Relaxed structures: R-3c Al2O3(0001) on P42/mmc PtS(112)

2 cells of Al2O3(0001) on 1 of PtS(112), with [1-210] along [1-10]; the film is strained by +3.5% and −4.5% in the plane and +0.5% along its normal. The learned potential PET-MAD placed the film on the substrate, for up to three pairs of terminations. DFT then relaxed up to 6 Å on each side of the interface, with the rest of the substrate held and the rest of the film rigid, and the same atoms of each slab alone.

The interface (32 Al, 48 O, 24 Pt and 24 S atoms), relaxed in r2SCAN+rVV10:
128
Lattice="4.9164 0 0 0 7.8512 0 0 0 53.76" pbc="T T F"
S 0.08 3.811 7.392
S 2.361 7.736 7.403
Pt 1.019 1.764 7.706
Pt 1.428 5.686 7.705
Pt 3.742 0.463 9.186
Pt 3.626 4.387 9.184
S 2.486 2.386 9.285
S 4.88 6.31 9.288
S 0.01 0.881 11.168
Pt 1.26 2.822 11.194
S 2.446 4.805 11.168
Pt 1.195 6.747 11.195
Pt 3.687 1.308 13.07
S 0 3.27 13.07
Pt 3.687 5.233 13.07
S 2.458 7.196 13.07
S 2.458 1.731 14.986
Pt 1.229 3.694 14.986
S 0 5.657 14.986
Pt 1.229 7.62 14.986
S 0 0.192 16.903
Pt 3.687 2.155 16.903
S 2.458 4.117 16.903
Pt 3.687 6.08 16.903
Pt 1.229 0.615 18.82
S 0 2.578 18.82
Pt 1.229 4.541 18.82
S 2.458 6.504 18.82
S 2.458 1.039 20.736
Pt 3.687 3.001 20.736
S 0 4.964 20.736
Pt 3.687 6.927 20.736
Pt 1.229 1.462 22.653
S 2.458 3.425 22.653
Pt 1.229 5.388 22.653
S 0 7.351 22.653
S 0.005 1.884 24.578
Pt 3.66 3.829 24.593
S 2.459 5.805 24.57
Pt 3.714 7.76 24.59
Pt 1.193 6.238 26.435
S 2.464 0.348 26.474
Pt 1.258 2.32 26.464
S 4.877 4.256 26.506
S 4.856 6.634 28.316
Pt 3.484 0.569 28.443
S 2.521 2.688 28.377
Pt 3.871 4.572 28.494
Al 2.055 2.573 30.593
Al 4.674 6.505 30.591
O 3.667 5.083 30.715
O 3.684 0.039 30.901
O 1.125 1.197 30.985
O 3.73 2.507 31.041
O 1.389 6.435 31.043
O 1.196 3.96 31.059
Al 4.495 3.882 31.858
Al 2.084 7.83 31.87
Al 4.53 1.254 32.142
Al 1.98 5.162 32.196
O 2.796 1.163 33.136
O 2.972 3.91 33.113
O 0.287 5.117 33.116
O 2.813 6.563 33.13
O 0.511 7.808 33.127
O 0.321 2.648 33.175
Al 2.027 2.596 33.992
Al 4.479 6.533 34.008
Al 4.506 3.844 34.471
Al 2.047 7.775 34.466
O 1.287 1.344 35.331
O 3.528 2.562 35.314
O 1.287 3.779 35.299
O 3.745 5.269 35.331
O 1.07 6.487 35.314
O 3.745 7.705 35.299
Al 4.501 1.28 36.163
Al 2.043 5.206 36.163
Al 2.023 2.536 36.637
Al 4.481 6.462 36.637
O 0.321 0.036 37.502
O 2.996 1.253 37.485
O 0.32 2.471 37.469
O 2.779 3.961 37.502
O 0.538 5.179 37.485
O 2.778 6.397 37.469
Al 4.481 3.897 38.334
Al 2.023 7.822 38.334
Al 4.501 1.226 38.807
Al 2.043 5.152 38.807
O 1.287 1.162 39.64
O 3.745 5.088 39.64
O 3.745 2.652 39.672
O 1.07 3.87 39.655
O 1.287 6.578 39.672
O 3.528 7.796 39.655
Al 2.043 2.589 40.505
Al 4.501 6.514 40.505
Al 4.481 3.845 40.978
Al 2.023 7.77 40.978
O 2.779 1.344 41.843
O 0.538 2.562 41.826
O 2.778 3.78 41.81
O 0.321 5.27 41.843
O 2.996 6.487 41.826
O 0.32 7.705 41.81
Al 4.476 1.276 42.678
Al 2.018 5.202 42.678
Al 2.04 2.525 43.132
Al 4.498 6.45 43.132
O 3.744 0.009 44.019
O 1.1 1.245 44.03
O 3.737 2.481 43.986
O 1.286 3.935 44.019
O 3.558 5.171 44.03
O 1.279 6.406 43.986
Al 4.459 3.872 45.022
Al 2 7.797 45.022
Al 4.453 1.228 45.274
Al 1.995 5.153 45.274
O 2.857 1.149 46.145
O 0.399 5.074 46.145
O 0.267 2.591 46.176
O 2.918 3.914 46.183
O 2.725 6.517 46.176
O 0.46 7.84 46.183
Al 1.947 2.546 46.368
Al 4.405 6.472 46.368

The slab of P42/mmc PtS(112) alone (24 Pt and 24 S atoms), relaxed in r2SCAN+rVV10:
48
Lattice="4.9164 0 0 0 7.8512 0 0 0 34.56" pbc="T T F"
S 0.08 3.811 6.813
S 2.361 7.736 6.823
Pt 1.019 1.764 7.127
Pt 1.428 5.686 7.126
Pt 3.742 0.463 8.607
Pt 3.626 4.387 8.605
S 2.486 2.386 8.706
S 4.88 6.31 8.708
S 0.01 0.881 10.589
Pt 1.26 2.822 10.615
S 2.446 4.805 10.588
Pt 1.195 6.747 10.616
Pt 3.687 1.308 12.49
S 0 3.27 12.49
Pt 3.687 5.233 12.49
S 2.458 7.196 12.49
S 2.458 1.731 14.407
Pt 1.229 3.694 14.407
S 0 5.657 14.407
Pt 1.229 7.62 14.407
S 0 0.192 16.324
Pt 3.687 2.155 16.324
S 2.458 4.117 16.324
Pt 3.687 6.08 16.324
Pt 1.229 0.615 18.24
S 0 2.578 18.24
Pt 1.229 4.541 18.24
S 2.458 6.504 18.24
S 2.458 1.039 20.157
Pt 3.687 3.001 20.157
S 0 4.964 20.157
Pt 3.687 6.927 20.157
Pt 1.229 1.462 22.073
S 2.458 3.425 22.073
Pt 1.229 5.388 22.073
S 0 7.351 22.073
S 4.903 1.89 23.981
Pt 3.732 3.879 23.959
S 2.471 5.816 23.981
Pt 3.643 7.804 23.959
S 2.427 0.368 25.874
S 0.031 4.294 25.874
Pt 1.173 2.287 25.96
Pt 1.285 6.213 25.96
Pt 3.858 0.922 27.48
Pt 3.517 4.848 27.481
S 2.528 2.831 27.773
S 4.847 6.756 27.773

The strained slab of R-3c Al2O3(0001) alone (32 Al and 48 O atoms), relaxed in r2SCAN+rVV10:
80
Lattice="4.9164 0 0 0 7.8512 0 0 0 28.8" pbc="T T F"
Al 2.128 2.563 6.637
Al 4.586 6.489 6.638
O 3.674 0.037 6.824
O 1.155 1.197 6.786
O 3.811 2.521 6.791
O 1.216 3.962 6.824
O 3.613 5.122 6.786
O 1.353 6.447 6.791
Al 4.537 3.883 7.69
Al 2.079 7.809 7.69
Al 4.531 1.239 7.944
Al 2.073 5.165 7.944
O 2.972 3.866 8.939
O 0.514 7.791 8.939
O 2.785 1.177 8.951
O 0.335 2.632 8.983
O 0.327 5.103 8.95
O 2.793 6.558 8.983
Al 2.032 2.587 9.841
Al 4.49 6.512 9.841
Al 4.511 3.833 10.29
Al 2.053 7.758 10.29
O 3.533 2.548 11.145
O 1.292 3.766 11.13
O 1.074 6.474 11.145
O 3.75 7.691 11.13
O 1.292 1.33 11.161
O 3.75 5.256 11.161
Al 4.506 1.266 11.994
Al 2.047 5.192 11.994
Al 2.027 2.522 12.467
Al 4.486 6.448 12.467
O 0.325 0.022 13.332
O 3.001 1.24 13.315
O 0.324 2.458 13.3
O 2.784 3.948 13.332
O 0.543 5.165 13.315
O 2.783 6.383 13.3
Al 4.486 3.883 14.164
Al 2.028 7.809 14.164
Al 4.506 1.213 14.638
Al 2.048 5.139 14.638
O 1.292 1.149 15.471
O 3.75 2.639 15.502
O 1.074 3.857 15.486
O 3.75 5.074 15.471
O 1.292 6.564 15.502
O 3.533 7.782 15.486
Al 2.047 2.575 16.335
Al 4.506 6.501 16.335
Al 4.486 3.831 16.808
Al 2.027 7.757 16.808
O 2.783 3.766 17.641
O 0.324 7.692 17.641
O 2.784 1.331 17.673
O 0.543 2.548 17.656
O 0.325 5.256 17.673
O 3.001 6.474 17.656
Al 4.481 1.263 18.508
Al 2.022 5.188 18.508
Al 2.045 2.511 18.962
Al 4.503 6.437 18.962
O 3.741 2.467 19.816
O 1.291 3.921 19.85
O 1.283 6.393 19.816
O 3.749 7.847 19.85
O 1.105 1.232 19.861
O 3.563 5.157 19.861
Al 4.463 3.858 20.853
Al 2.005 7.784 20.853
Al 4.458 1.214 21.105
Al 1.999 5.14 21.105
O 2.862 1.135 21.975
O 0.272 2.578 22.007
O 2.923 3.901 22.013
O 0.403 5.061 21.975
O 2.73 6.503 22.007
O 0.465 7.826 22.013
Al 1.952 2.533 22.199
Al 4.41 6.459 22.199
